Relaxed structures: amorphous SiO2/HfO2 with an oxide layer of 75% Y and 25% Sn

Each slab has the added oxide between SiO2 below and HfO2 above. Learned potentials melted, quenched and relaxed it. DFT then relaxed only its middle, for up to 12 steps.

A slab (Hf24O109Si24Sn2Y6), relaxed in r2SCAN:
165
Lattice="10.5 0 0 0 10.5 0 0 0 29" pbc="T T F"
O 4.816 9.271 5.095
O 5.303 1.534 5.221
O 2.946 6.941 5.318
O 7.318 10.379 5.306
O 1.127 8.597 5.409
O 5.71 4.229 5.522
Si 5.718 0.02 5.668
O 1.994 0.681 5.738
O 5.503 6.865 5.803
Si 4.252 7.87 5.811
O 0.053 6.23 5.885
O 7.854 5.862 6.021
Si 1.434 7.113 6.004
O 9.991 10.393 6.012
Si 5.011 2.874 6.103
O 3.381 3.003 6.069
O 0.699 2.908 6.178
Si 1.025 9.971 6.237
Si 8.499 0.38 6.318
O 8.59 2.023 6.296
Si 6.28 5.552 6.309
Si 2.096 2.129 6.494
Si 9.253 5.872 6.853
Si 9.8 2.844 7.025
O 5.594 0.103 7.292
O 3.852 8.416 7.277
O 9.397 4.352 7.392
O 5.571 2.79 7.648
O 1.685 7.072 7.623
O 1.512 9.627 7.767
O 8.112 10.235 7.761
O 6.005 5.307 7.91
O 2.183 1.842 8.099
O 9.069 6.907 8.116
Si 2.499 8.381 8.159
O 10.091 1.973 8.362
Si 6.66 10.375 8.473
Si 5.738 3.947 8.786
O 6.812 8.733 8.819
Si 0.976 1.811 9.234
Si 8.206 7.904 9.155
O 7.106 3.369 9.575
O 6.387 0.85 9.709
O 2.732 8.408 9.725
O 4.504 3.774 9.837
O 9.296 8.97 9.756
O 0.725 0.399 10.015
O 7.59 6.936 10.318
O 8.779 1.115 10.422
Si 7.385 1.962 10.39
O 1.149 2.962 10.38
Si 9.775 10.331 10.503
O 5.199 8.321 10.723
O 5.24 5.837 10.864
Si 6.202 7.115 11.127
Si 3.612 8.426 11.073
Si 4.414 4.521 11.295
O 2.821 4.461 11.763
O 7.157 2.296 11.934
Si 1.621 3.269 11.933
O 3.174 7.172 12.026
O 3.548 9.703 12.024
O 9.969 9.88 12.053
O 5.281 3.988 12.55
O 2.116 1.972 12.665
O 9.652 7.065 12.65
O 6.498 7.309 12.707
O 0.52 4.064 12.905
Si 10.058 8.565 13.037
Si 6.627 3.262 13.114
Y 1.426 6.241 13.129
Y 2.226 0.015 13.442
O 1.141 8.483 13.395
O 7.829 4.272 13.672
Y 4.499 7.782 13.782
O 6.12 2.283 14.286
Y 7.867 6.555 14.273
O 9.147 8.965 14.328
O 3.02 6.255 14.609
O 9.169 1.755 14.699
Sn 9.841 3.638 14.736
O 3.49 9.324 14.925
O 10.045 5.665 14.976
O 5.739 6.611 15.175
O 1.132 10.459 15.426
Hf 9.618 10.471 15.569
Hf 7.162 1.977 15.881
O 0.891 3.475 15.978
O 7.645 0.102 16.062
Sn 4.174 5.782 16.162
O 8.395 3.53 16.38
O 4.698 3.918 16.395
Si 10.084 6.525 16.404
O 8.627 7.211 16.397
O 0.788 7.579 16.362
Hf 2.202 9.005 16.381
O 3.59 7.524 17.128
O 9.794 10.109 17.535
O 10.247 5.527 17.726
O 6.447 2.247 17.775
Hf 1.207 3.754 17.878
O 2.966 5.057 17.928
Y 7.942 8.844 17.882
O 3.053 9.972 17.936
O 6.229 7.448 18.022
O 6.099 10.059 18.06
O 2.597 2.412 18.433
Hf 4.643 3.53 18.402
O 6.413 4.727 18.368
Hf 4.698 8.692 18.446
O 10.108 2.774 18.512
Hf 8.146 3.543 18.474
Y 9.844 0.765 19.473
O 8.39 7.296 19.456
Hf 2.983 0.744 19.57
Hf 6.408 0.837 19.584
Hf 6.538 6.255 19.6
O 1.254 7.358 19.561
O 4.728 1.978 19.711
Hf 2.856 6.164 19.677
Hf 10.1 6.298 19.711
O 7.975 2.092 19.781
O 4.559 7.279 19.877
O 1.171 4.769 19.989
O 8.345 4.852 20.039
O 8.046 9.995 19.975
O 4.515 4.728 20.07
O 4.594 9.978 20.108
O 1.253 10.414 20.079
O 2.92 0.712 21.722
O 6.415 0.708 21.724
O 9.92 0.707 21.729
O 2.922 5.962 21.73
O 6.417 5.958 21.733
O 9.917 5.958 21.733
O 2.914 3.435 21.925
O 6.416 3.434 21.924
O 9.92 3.431 21.924
O 2.916 8.686 21.928
O 6.418 8.681 21.923
O 9.917 8.682 21.92
Hf 1.167 4.546 22.217
Hf 4.666 4.548 22.218
Hf 8.169 4.548 22.215
Hf 1.166 9.798 22.209
Hf 4.668 9.796 22.211
Hf 8.167 9.797 22.21
Hf 2.917 1.959 23.31
Hf 6.415 1.96 23.308
Hf 9.918 1.961 23.311
Hf 2.917 7.212 23.314
Hf 6.418 7.21 23.315
Hf 9.918 7.214 23.312
O 1.175 0.666 23.683
O 4.669 0.666 23.682
O 8.16 0.669 23.68
O 1.165 3.106 23.743
O 4.663 3.106 23.738
O 8.169 3.108 23.735
O 1.173 5.918 23.686
O 4.667 5.915 23.692
O 8.169 5.918 23.688
O 1.163 8.359 23.737
O 4.668 8.355 23.736
O 8.168 8.359 23.736

A slab (Hf24O109Si24Sn2Y6), relaxed in r2SCAN:
165
Lattice="10.5 0 0 0 10.5 0 0 0 29" pbc="T T F"
O 3.835 1.949 5.101
O 5.42 7.312 5.1
O 4.566 9.791 5.184
O 4.214 4.76 5.348
O 7.179 9.641 5.262
O 2.009 0.063 5.535
O 2.869 7.014 5.639
O 0.617 8.298 5.592
O 9.753 10.49 5.593
Si 3.579 0.453 5.744
O 0.619 5.64 5.727
Si 5.799 8.831 5.666
Si 4.319 6.324 5.843
Si 3.627 3.347 5.947
O 7.817 1.751 5.951
Si 8.202 0.136 6.074
O 2.006 3.444 6.125
Si 0.658 9.84 6.089
O 9.778 3.491 6.235
Si 1.352 7.005 6.188
Si 0.667 4.243 6.557
Si 8.435 2.931 6.935
O 3.978 0.544 7.322
O 4.425 3.103 7.343
O 5.976 8.555 7.259
O 4.625 6.351 7.446
O 7.401 4.099 7.458
O 0.725 9.852 7.698
O 8.092 10.269 7.668
O 1.272 7.04 7.821
Si 4.677 1.736 8.181
O 0.771 4.534 8.156
O 8.822 2.155 8.302
Si 5.634 7.336 8.272
O 6.238 1.427 8.505
O 9.278 5.901 8.574
Si 7.788 0.97 8.716
Si 7.847 5.129 8.719
Si 0.391 6.002 8.74
O 6.863 6.361 8.722
Si 1.193 10.012 9.209
O 1.289 1.133 9.535
O 3.887 1.651 9.575
O 4.931 7.986 9.56
O 2.603 9.301 9.618
O 10.426 9.232 9.857
O 7.752 4.333 10.142
O 7.909 0.438 10.236
O 0.8 6.362 10.25
Si 2.514 1.751 10.413
Si 3.794 8.6 10.509
O 2.637 3.232 11.077
O 3.086 7.341 11.293
Si 9.988 9.014 11.38
Si 1.54 7.008 11.531
O 4.452 9.677 11.529
O 2.442 0.729 11.728
Si 8.155 3.963 11.656
O 8.706 8.204 11.746
Si 8.319 0.738 11.778
O 9.856 0.089 11.921
O 8.414 2.368 11.866
O 9.596 4.641 11.94
O 0.867 8.397 12.062
O 4.671 1.901 12.223
Si 3.938 0.425 12.446
Si 3.676 3.233 12.405
O 4.305 4.68 12.709
O 1.251 5.88 12.719
O 7.178 4.221 12.902
O 7.436 0.242 13.019
O 6.356 7.047 13.1
Si 10.273 5.309 13.218
O 2.681 2.956 13.647
Y 0.881 0.406 13.679
Y 7.938 8.104 13.729
O 3.615 0.174 13.973
Sn 5.798 5.497 14.048
O 9.377 6.375 13.986
Y 7.436 2.349 14.229
O 9.685 1.733 14.43
O 0.125 4.35 14.514
Y 2.482 4.962 14.524
O 10.191 9.257 14.456
O 5.549 3.097 14.957
O 4.166 6.101 15.127
O 1.539 1.196 15.478
Y 3.733 1.88 15.507
O 7.161 6.198 15.473
O 1.326 6.604 15.738
Hf 0.239 2.598 15.882
Sn 9.291 5.441 16.032
Hf 0.393 8.321 16.009
O 8.404 3.546 16.117
O 2.218 3.537 16.163
O 2.225 9.141 16.379
O 9.086 7.382 16.512
Y 3.297 7.256 16.893
O 0.145 4.581 17.407
O 5.346 8.173 17.449
Hf 6.957 6.923 17.516
O 3.122 1.585 17.725
O 5.943 1.987 17.7
O 0.418 1.871 17.778
O 5.796 5.17 17.789
O 0.124 9.264 17.776
Hf 7.081 3.557 17.984
O 8.306 5.429 18.056
Hf 2.07 3.5 18.212
O 2.995 5.391 18.242
Hf 2.035 10.19 18.211
O 2.941 8.361 18.737
O 7.824 7.993 18.918
O 8.627 3.22 19.231
Hf 4.713 1.643 19.303
Hf 9.863 5.074 19.324
O 8.633 0.109 19.406
Hf 4.598 5.079 19.436
Hf 9.503 8.797 19.412
Hf 4.799 8.85 19.406
Hf 9.814 1.585 19.452
O 3.512 0.014 19.564
O 3.494 3.307 19.59
O 0.059 6.908 19.709
O 5.987 3.532 19.829
O 0.714 3.582 19.826
O 0.763 0.039 19.874
O 5.505 6.913 19.86
O 5.922 10.479 19.879
O 4.693 1.73 21.517
O 9.948 1.714 21.519
O 4.697 5.22 21.518
O 9.952 5.217 21.52
O 4.695 8.717 21.51
O 9.945 8.723 21.513
O 1.972 1.724 21.717
O 7.222 1.723 21.712
O 1.975 5.221 21.713
O 7.227 5.218 21.707
O 1.972 8.722 21.705
O 7.219 8.719 21.717
Hf 0.859 3.472 22.005
Hf 6.106 3.472 22.002
Hf 0.859 6.972 21.997
Hf 6.108 6.967 21.999
Hf 0.857 10.471 21.999
Hf 6.109 10.472 21.999
Hf 3.443 1.723 23.103
Hf 8.693 1.719 23.101
Hf 3.444 5.222 23.103
Hf 8.692 5.218 23.1
Hf 3.443 8.721 23.093
Hf 8.695 8.719 23.098
O 2.295 3.475 23.534
O 4.737 3.475 23.477
O 7.545 3.472 23.529
O 9.986 3.467 23.475
O 2.296 6.975 23.524
O 4.737 6.972 23.47
O 7.546 6.965 23.526
O 9.986 6.974 23.467
O 2.296 10.47 23.524
O 4.735 10.473 23.466
O 7.546 10.472 23.526
O 9.986 10.467 23.473

A slab (Hf24O109Si24Sn2Y6), relaxed in r2SCAN:
165
Lattice="10.5 0 0 0 10.5 0 0 0 29" pbc="T T F"
O 3.696 0.195 5.173
O 1.957 2.213 5.21
O 0.95 10.071 5.259
O 6.264 9.827 5.373
O 7.103 7.134 5.546
Si 2.177 0.62 5.633
O 6.562 4.452 5.641
O 9.173 5.46 5.636
O 8.821 9.131 5.556
O 1.336 4.87 5.727
O 0.394 7.495 5.888
Si 5.102 0.3 6.029
O 3.919 3.954 5.985
Si 7.304 8.705 6.001
Si 10.387 9.056 6.044
O 5.554 1.892 6.149
Si 2.313 3.588 6.077
Si 7.601 5.665 6.083
Si 0.138 5.901 6.237
Si 5.445 3.518 6.443
O 2.238 0.575 7.241
O 4.855 10.169 7.513
O 2.057 3.175 7.624
O 6.982 8.707 7.614
O 10.259 9.547 7.586
O 7.612 5.646 7.705
O 0.058 5.784 7.852
O 5.776 3.847 8.033
Si 1.889 1.726 8.309
O 4.657 7.613 8.418
Si 5.565 8.991 8.379
O 0.335 1.472 8.705
Si 6.919 4.729 8.837
Si 10.296 10.442 8.915
O 8.761 0.641 9.307
Si 10.256 6.218 9.438
O 7.7 3.362 9.524
O 2.74 1.283 9.637
O 5.806 9.775 9.742
Si 4.888 6.636 9.78
O 6.244 5.718 9.863
O 9.557 7.685 9.854
O 1.246 6.407 10.016
O 3.668 5.679 10.098
Si 8.271 1.952 10.172
O 9.338 5.192 10.243
O 0.487 9.773 10.159
O 7.006 1.257 11.032
O 5.284 7.623 10.977
Si 10.042 8.733 11.015
Si 5.84 0.14 11.051
Si 2.88 0.642 11.149
Si 2.33 5.834 11.056
O 4.522 1.01 11.44
O 2.797 9.538 11.435
O 9.136 2.315 11.542
O 1.897 4.455 11.705
O 8.865 9.598 11.682
Y 8.333 4.706 12.108
O 2.704 6.99 12.141
O 2.091 1.464 12.227
O 0.499 8.22 12.187
Si 5.978 8.024 12.334
O 6.196 9.646 12.278
O 6.395 4.101 12.528
Si 2.097 8.458 12.52
O 7.437 7.337 12.743
Hf 8.371 0.582 12.924
Y 0.851 3.036 12.88
Y 5.08 2.699 13.129
O 4.947 7.716 13.5
O 9.809 4.468 13.727
O 6.772 1.409 13.76
O 9.958 1.205 13.942
O 2.234 8.941 14.028
O 2.826 3.312 14.236
Si 7.94 7.822 14.277
O 7.943 9.461 14.401
O 9.212 7.084 14.852
O 4.385 1.333 15.044
O 4.581 5.543 15.011
Si 5.124 7.067 14.971
O 1.416 6.334 15.226
O 6.734 7.275 15.252
Si 3.03 2.127 15.376
Hf 10.021 5.289 15.61
Y 6.359 0.295 15.672
O 1.653 1.399 15.801
Sn 2.8 5.04 15.792
Sn 10.163 0.798 15.888
O 4.355 8.047 15.984
Y 1.855 8.345 16.047
O 8.265 1.206 16.313
O 8.711 4.035 16.442
O 1.05 4.058 16.404
O 3.454 3.193 16.619
O 10.386 9.468 16.562
O 3.18 6.153 17.483
O 9.877 6.472 17.456
Y 8.366 8.099 17.533
O 6.364 9.361 17.473
O 6.28 1.434 17.656
O 10.251 1.77 17.778
Hf 8.04 2.816 17.819
O 6.542 6.781 17.849
O 2.984 8.892 17.942
Hf 4.821 8.01 18.036
O 3.083 1.226 18.051
Hf 1.58 2.762 18.074
Hf 4.688 2.591 18.275
O 6.221 3.922 18.251
O 3.357 3.746 19.144
O 1.005 4.406 19.061
O 8.431 9.648 19.086
O 8.51 4.366 19.181
Hf 6.568 0.106 19.279
Hf 6.756 5.555 19.342
Hf 10.032 5.737 19.321
Hf 10.056 0.361 19.405
Hf 2.795 5.628 19.374
Hf 2.879 10.287 19.408
O 1.015 9.613 19.48
O 4.872 9.429 19.565
O 8.176 1.619 19.695
O 4.716 6.592 19.719
O 1.24 1.68 19.85
O 8.312 6.892 19.795
O 4.974 1.536 19.902
O 1.241 6.822 19.872
O 3.014 0.402 21.481
O 6.519 0.402 21.481
O 10.017 0.402 21.482
O 3.022 5.653 21.481
O 6.523 5.652 21.477
O 10.019 5.651 21.48
O 3.022 2.93 21.681
O 6.524 2.931 21.678
O 10.022 2.93 21.679
O 3.021 8.181 21.675
O 6.52 8.18 21.672
O 10.022 8.18 21.675
Hf 1.271 1.818 21.967
Hf 4.774 1.82 21.965
Hf 8.272 1.818 21.967
Hf 1.271 7.069 21.962
Hf 4.771 7.069 21.961
Hf 8.271 7.068 21.96
Hf 3.023 4.404 23.067
Hf 6.524 4.407 23.065
Hf 10.022 4.404 23.067
Hf 3.02 9.656 23.066
Hf 6.52 9.653 23.064
Hf 10.019 9.655 23.065
O 1.268 0.45 23.439
O 4.768 0.451 23.437
O 8.269 0.451 23.442
O 1.272 5.699 23.436
O 4.774 5.7 23.434
O 8.271 5.703 23.438
O 1.271 3.258 23.495
O 4.775 3.26 23.492
O 8.272 3.261 23.492
O 1.27 8.509 23.488
O 4.771 8.508 23.488
O 8.268 8.51 23.485

A slab (Hf24O109Si24Sn2Y6), relaxed in r2SCAN:
165
Lattice="10.5 0 0 0 10.5 0 0 0 29" pbc="T T F"
O 8.274 3.358 5.026
O 6.327 1.685 5.107
O 5.627 4.313 5.341
O 10.084 5.055 5.435
O 4.597 10.316 5.467
O 1.891 0.118 5.566
Si 6.782 3.162 5.598
O 0.167 2.249 5.74
Si 9.652 3.538 5.882
O 1.067 7.062 5.888
O 9.02 7.674 5.907
O 9.786 10.264 5.867
Si 5.993 0.391 6.035
O 7.184 9.766 5.969
O 3.271 8.268 6.107
O 3.303 5.57 6.182
Si 10.114 6.482 6.245
Si 3.222 9.884 6.187
Si 0.534 0.724 6.269
Si 8.67 9.215 6.398
Si 4.653 4.762 6.607
Si 2.508 6.942 6.599
O 6.888 3.154 7.226
O 4.352 3.371 7.443
O 9.363 3.619 7.465
O 5.704 0.952 7.559
O 5.41 5.811 7.573
O 3.261 10.345 7.739
O 9.987 6.098 7.837
O 0.81 0.624 7.899
Si 5.638 2.513 8.032
O 8.748 9.251 8.019
O 2.224 7.022 8.192
Si 9.175 4.836 8.504
O 6.569 7.898 8.517
Si 2.168 0.381 8.789
O 7.698 5.417 8.768
Si 6.348 6.304 8.773
O 2.617 1.896 9.212
O 2.2 4.556 9.211
Si 7.621 8.977 9.16
Si 1.689 6.058 9.347
O 5.783 2.711 9.646
O 7.118 10.404 9.627
O 9.758 4.424 9.913
Si 2.355 3.172 10.136
O 5.512 6.124 10.123
O 2.216 9.947 10.097
O 8.189 8.167 10.459
O 0.929 6.548 10.578
O 1.039 2.974 11.021
O 3.633 3.389 11.085
Si 5.195 3.012 11.181
Si 10.085 3.656 11.298
Y 7.471 0.931 11.403
O 8.972 2.569 11.7
Si 5.691 5.885 11.715
Si 1.981 9.75 11.727
O 0.372 9.915 11.814
O 5.965 4.281 11.857
O 5.56 1.707 12.049
Si 7.649 8.189 12.007
O 2.348 8.161 12.149
O 6.943 6.74 12.282
O 6.697 9.459 12.297
O 4.29 6.292 12.362
O 10.188 4.64 12.583
O 2.851 0.188 12.697
Y 0.414 6.771 12.779
O 9.036 8.327 12.838
Si 3.354 7.323 13.23
O 8.236 0.797 13.622
Sn 9.934 10.039 13.555
Y 4.915 10.319 13.594
O 0.287 1.376 13.888
O 2.28 6.341 13.969
O 4.262 8.356 13.998
Y 9.39 2.971 14.132
O 0.915 9.215 14.618
O 9.848 6.863 14.707
Hf 1.882 0.966 15.084
O 3.858 0.797 15.248
Si 7.878 0.47 15.253
O 6.291 0.393 15.375
O 7.383 5.558 15.363
O 8.879 9.691 15.463
O 9.778 4.448 15.592
Si 8.964 5.821 15.631
O 1.96 2.794 15.814
O 8.473 1.818 15.968
Y 2.654 5.037 16.112
Hf 10.478 8.242 16.164
O 4.926 3.671 16.28
O 4.337 6.306 16.749
O 1.082 0.516 16.789
Hf 4.904 1.732 16.767
O 1.397 6.923 16.758
Hf 6.052 5.28 16.859
O 9.073 6.799 16.939
O 6.428 1.518 17.957
Hf 1.525 2.105 17.986
Hf 8.3 2.176 18.036
O 7.31 4.089 17.974
O 2.538 3.994 18.054
O 6.662 7.142 18.061
O 3.526 1.385 18.168
O 3.141 8.655 18.194
O 10.308 8.675 18.198
O 10.213 3.136 18.25
Hf 4.674 7.375 18.701
Sn 1.518 7.452 18.728
O 8.982 0.593 18.876
Hf 8.538 7.209 18.908
O 5.181 5.34 19.056
O 0.022 6.172 19.209
O 2.98 6.349 19.527
O 1.262 0.778 19.554
Hf 3.307 4.412 19.84
Y 3.238 10.175 19.788
Hf 6.678 4.274 19.933
Hf 10.078 4.363 19.887
Hf 10.188 9.972 19.888
O 8.216 5.644 20.042
O 8.38 3.089 20.238
O 4.835 8.517 20.281
O 8.652 8.57 20.311
O 1.398 8.678 20.332
O 4.921 3.245 20.389
O 1.431 3.576 20.355
O 3.173 4.533 22.01
O 6.674 4.537 22.012
O 10.165 4.537 22.012
O 3.173 9.782 22.006
O 6.674 9.785 22.007
O 10.164 9.786 22.007
O 3.176 2.006 22.201
O 6.678 2.009 22.207
O 10.175 2.01 22.205
O 3.175 7.256 22.203
O 6.675 7.258 22.207
O 10.174 7.259 22.205
Hf 1.426 3.122 22.493
Hf 4.926 3.122 22.492
Hf 8.425 3.126 22.496
Hf 1.426 8.37 22.489
Hf 4.927 8.371 22.49
Hf 8.425 8.375 22.493
Hf 3.176 0.534 23.588
Hf 6.676 0.536 23.592
Hf 10.175 0.537 23.591
Hf 3.176 5.785 23.593
Hf 6.676 5.786 23.597
Hf 10.174 5.787 23.596
O 1.427 1.682 24.018
O 4.925 1.681 24.018
O 8.427 1.683 24.019
O 1.424 4.491 23.964
O 4.926 4.491 23.966
O 8.423 4.493 23.974
O 1.426 6.933 24.018
O 4.925 6.933 24.02
O 8.427 6.935 24.021
O 1.423 9.741 23.958
O 4.925 9.74 23.961
O 8.424 9.742 23.968

A slab (Hf24O109Si24Sn2Y6), relaxed in r2SCAN:
165
Lattice="10.5 0 0 0 10.5 0 0 0 30" pbc="T T F"
O 10.432 10.447 5.486
O 2.629 0.649 5.587
O 0.204 5.222 5.584
O 7.85 9.579 5.609
O 2.8 4.302 5.704
O 0.784 2.546 5.764
O 5.471 4.987 5.816
O 8.093 5.905 5.775
O 9.876 7.841 5.938
O 6.049 7.687 5.968
O 5.212 10.276 5.983
Si 1.084 0.961 6.068
Si 1.238 4.073 6.165
Si 9.383 9.387 6.179
O 4.524 2.376 6.299
Si 6.55 6.152 6.282
Si 9.622 6.257 6.285
Si 4.257 4.004 6.399
Si 6.425 9.243 6.367
Si 4.026 0.804 6.455
O 1.032 0.646 7.655
O 1.184 4.244 7.777
O 9.28 9.691 7.784
O 6.723 6.075 7.877
O 9.85 6.064 7.903
O 3.598 0.367 7.989
O 4.113 4.438 7.956
O 6.734 9.429 7.969
Si 8.024 10.09 8.733
Si 2.177 0.593 8.777
O 7.815 1.216 8.823
Si 0.467 5.274 8.797
O 5.628 2.714 9.103
O 1.309 6.61 9.26
O 1.826 9.492 9.288
Si 4.888 4.125 9.379
Si 6.808 6.43 9.45
O 3.518 7.633 9.798
Si 6.664 1.717 9.886
O 6.12 5.056 9.947
Si 1.955 7.984 9.856
O 1.883 1.532 10.015
O 10.346 4.465 9.996
O 5.899 7.653 9.975
O 8.479 9.496 10.133
O 8.172 6.858 10.253
O 6.042 0.38 10.597
O 3.943 4.21 10.718
Si 4.614 7.734 10.94
O 7.322 2.555 11.088
Si 8.329 8.251 11.14
Si 1.188 1.388 11.52
Si 10.248 4.018 11.534
O 1.627 8.019 11.452
O 10.403 2.402 11.572
O 4.622 9.097 11.862
O 0.61 10.399 11.885
O 8.744 4.511 12.008
O 4.43 6.524 12.036
Si 6.035 9.974 11.984
O 9.618 8.171 12.092
O 7.107 8.74 12.083
Si 7.391 3.647 12.237
Si 4.431 4.873 12.15
O 0.925 4.723 12.366
Si 0.578 8.846 12.371
O 2.366 1.802 12.482
O 5.965 4.384 12.511
O 6.265 0.426 13.243
O 3.504 4.507 13.431
O 7.753 2.997 13.711
O 0.974 8.515 13.899
Sn 1.494 4.699 14.245
Y 2.578 1.339 14.479
Y 3.394 7.85 14.475
O 7.624 6.323 14.598
O 4.705 2.219 14.665
O 0.427 1.319 14.788
O 10.146 5.258 14.752
Hf 6.531 1.555 14.869
Sn 8.312 4.535 14.981
O 4.837 5.989 15.029
O 5.419 8.65 15.06
O 3.18 9.936 15.174
O 1.992 6.288 15.355
O 2.381 3.367 15.46
Hf 4.491 4.109 15.501
Y 10.202 7.638 15.561
O 6.505 3.461 15.917
Hf 6.28 7.088 15.883
Si 10.02 0.923 16.017
O 8.606 1.845 16.05
O 9.495 9.872 16.114
O 6.256 0.436 16.501
O 3.531 7.869 16.745
Hf 4.434 9.792 16.706
O 8.673 4.603 16.909
O 8.304 7.498 16.948
O 3.695 4.529 17.331
O 0.432 1.264 17.412
O 3.817 1.264 17.418
O 0.835 7.687 17.442
O 6.152 5.646 17.462
Hf 2.475 6.355 17.573
O 6.018 8.449 17.579
Hf 7.754 2.898 17.734
Y 7.798 9.772 17.728
Y 2.22 2.798 17.797
O 1.077 4.732 17.765
Hf 7.914 6.055 18.324
O 8.527 1.349 18.704
O 6.045 2.672 18.744
O 4.042 9.752 18.846
O 3.888 6.597 19.077
O 8.539 4.155 19.183
O 9.383 9.506 19.167
Hf 4.755 1.218 19.314
Y 4.943 4.647 19.268
Hf 0.307 8.141 19.315
Hf 5.111 8.137 19.347
Hf 10.342 0.868 19.358
Hf 10.493 4.743 19.416
O 9.466 6.591 19.478
O 0.816 2.78 19.718
O 3.565 2.769 19.678
O 1.426 6.376 19.732
O 1.285 9.917 19.832
O 6.423 10.048 19.786
O 6.671 6.572 19.897
O 5.28 8.232 21.348
O 5.305 4.863 21.441
O 0.02 1.043 21.469
O 0.17 4.691 21.463
O 0.121 8.112 21.502
O 2.6 8.188 21.54
O 5.412 1.222 21.597
O 2.677 4.726 21.599
O 2.617 1.069 21.686
Hf 1.777 2.933 21.827
Hf 1.57 6.388 21.846
Hf 6.604 9.882 21.833
O 7.872 4.426 21.889
Hf 1.488 9.884 21.91
Hf 6.813 6.253 22.017
O 7.848 8.278 22.06
O 7.923 0.794 22.485
Hf 6.724 2.731 22.975
Hf 4.087 8.161 22.954
Hf 9.451 4.612 23.073
Hf 4.207 4.861 23.108
Hf 9.509 7.953 23.111
Hf 4.139 0.974 23.207
Hf 9.684 1.274 23.206
O 3.363 2.938 23.278
O 0.448 2.937 23.353
O 0.257 6.364 23.415
O 2.944 6.478 23.444
O 5.435 6.69 23.391
O 5.382 9.697 23.403
O 8.317 6.304 23.534
O 2.833 9.821 23.516
O 10.355 9.849 23.559
O 8.534 2.884 23.915
O 5.895 4.217 23.895
O 5.665 1.664 24.215

A slab (Hf24O109Si24Sn2Y6), relaxed in r2SCAN:
165
Lattice="10.5 0 0 0 10.5 0 0 0 29" pbc="T T F"
O 8.019 7.15 5.12
O 6.321 9.27 5.225
O 5.318 6.712 5.372
O 4.869 4.063 5.513
O 8.17 0.663 5.575
O 5.598 1.404 5.747
Si 6.573 7.713 5.698
O 0.346 6.641 5.767
O 3.066 2.214 5.925
Si 6.651 0.181 6.012
O 2.818 5.676 6.018
Si 4.449 5.534 6.112
O 0.367 1.914 6.163
Si 4.62 2.615 6.245
Si 9.285 6.987 6.158
O 8.524 3.012 6.344
Si 9.27 1.555 6.44
O 1.88 10.378 6.49
Si 1.857 1.486 6.722
Si 1.638 6.504 6.769
O 9.398 8.479 6.811
O 8.886 5.684 7.041
O 2.342 7.92 7.089
O 6.735 7.722 7.318
Si 8.494 4.187 7.457
O 6.513 10.289 7.61
O 4.791 5.529 7.708
Si 1.972 9.331 7.724
O 9.37 0.597 7.763
O 4.869 2.918 7.846
Si 9.541 9.507 8.067
O 7.057 4.287 8.157
O 1.124 5.967 8.235
O 2.27 1.735 8.31
Si 6.81 8.898 8.428
O 9.59 3.572 8.485
Si 5.484 4.293 8.502
O 0.569 9.319 8.56
O 3.149 9.835 8.716
O 8.354 9.033 9.056
Si 2.845 0.756 9.451
O 5.887 8.695 9.695
O 4.299 1.254 9.899
Si 1.146 5.99 9.946
Si 9.59 3.73 10.102
O 5.533 4.141 10.155
O 0.479 7.335 10.429
O 0.28 4.716 10.454
O 1.71 0.728 10.603
O 8.188 4.42 10.631
O 9.918 2.275 10.709
O 2.51 5.691 10.875
O 6.298 6.484 10.852
Si 6.727 4.963 11.083
Si 6.281 8.104 11.17
Sn 4.771 2.244 11.439
Si 0.44 1.256 11.48
O 7.679 8.439 11.793
Y 9.756 8.443 11.757
O 10.036 0.069 12.082
O 3.512 3.57 12.121
O 5.131 8.799 12.091
O 6.551 2.122 12.173
Si 2.918 5.124 12.372
O 6.506 4.619 12.628
O 4.001 0.783 12.667
O 0.985 1.953 12.821
O 3.983 6.187 13.033
Si 4.723 9.909 13.194
Si 6.61 3.197 13.433
O 1.899 4.725 13.574
O 10.125 7.701 13.719
O 3.43 9.009 13.844
Y 2.753 2.304 14.069
O 8.047 2.966 14.155
Y 9.857 1.332 14.316
O 5.214 2.999 14.288
O 5.812 10.22 14.307
Sn 4.136 7.133 14.765
O 0.902 9.719 14.814
Si 10.113 8.639 14.998
O 8.901 9.757 15.047
Si 2.474 9.485 15.15
O 0.872 2.536 15.327
O 6.614 4.931 15.391
O 3.029 0.436 15.514
O 5.821 7.624 15.581
Y 1.304 4.642 15.68
Y 6.912 9.41 15.923
O 3.493 5.664 15.957
O 2.762 8.166 16.042
Hf 8.134 3.885 16.082
Hf 4.995 4.045 16.111
O 3.206 3.083 16.189
O 9.718 5.082 16.176
O 8.999 1.971 16.304
O 10.242 7.883 16.397
O 6.452 2.815 16.963
Y 2.885 1.308 17.506
O 1.197 5.908 17.673
O 7.873 7.961 17.743
Hf 9.756 6.543 17.809
O 4.797 0.038 17.853
O 0.928 0.355 17.942
O 4.949 5.204 17.899
O 7.884 5.263 17.863
O 7.803 0.188 17.988
Hf 9.603 1.222 18
Hf 3.027 6.544 18.087
O 4.678 7.806 18.096
Hf 6.367 6.771 18.336
Hf 6.084 1.52 18.512
O 4.247 2.521 18.717
O 9.397 2.906 18.875
O 2.512 8.223 19.165
O 9.976 8.292 19.178
Hf 8.123 9.245 19.504
Hf 4.526 9.323 19.496
Hf 8.219 4.278 19.627
Hf 1.057 9.547 19.557
Hf 4.76 4.187 19.652
O 6.536 3.006 19.769
O 3.187 5.517 19.822
O 6.399 8.2 19.818
O 2.88 0.156 19.931
O 9.587 5.702 19.858
O 9.711 0.217 19.957
O 6.376 5.55 20.026
O 6.248 0.197 20.051
O 1.091 4.333 21.661
O 4.586 4.335 21.664
O 8.096 4.337 21.663
O 1.086 9.584 21.656
O 4.596 9.585 21.657
O 8.091 9.587 21.656
O 1.095 1.613 21.844
O 4.589 1.613 21.85
O 8.092 1.612 21.85
O 1.092 6.859 21.854
O 4.591 6.861 21.852
O 8.089 6.861 21.852
Hf 2.841 0.495 22.135
Hf 6.341 0.496 22.138
Hf 9.843 0.493 22.137
Hf 2.841 5.742 22.146
Hf 6.34 5.745 22.143
Hf 9.84 5.743 22.146
Hf 1.094 3.077 23.242
Hf 4.59 3.078 23.245
Hf 8.094 3.078 23.243
Hf 1.091 8.328 23.241
Hf 4.592 8.33 23.241
Hf 8.091 8.332 23.241
O 2.837 4.369 23.62
O 6.341 4.371 23.614
O 9.846 4.371 23.621
O 2.839 9.619 23.603
O 6.343 9.624 23.613
O 9.84 9.622 23.611
O 2.841 1.925 23.67
O 6.341 1.931 23.666
O 9.845 1.928 23.663
O 2.843 7.179 23.672
O 6.34 7.182 23.67
O 9.839 7.181 23.669
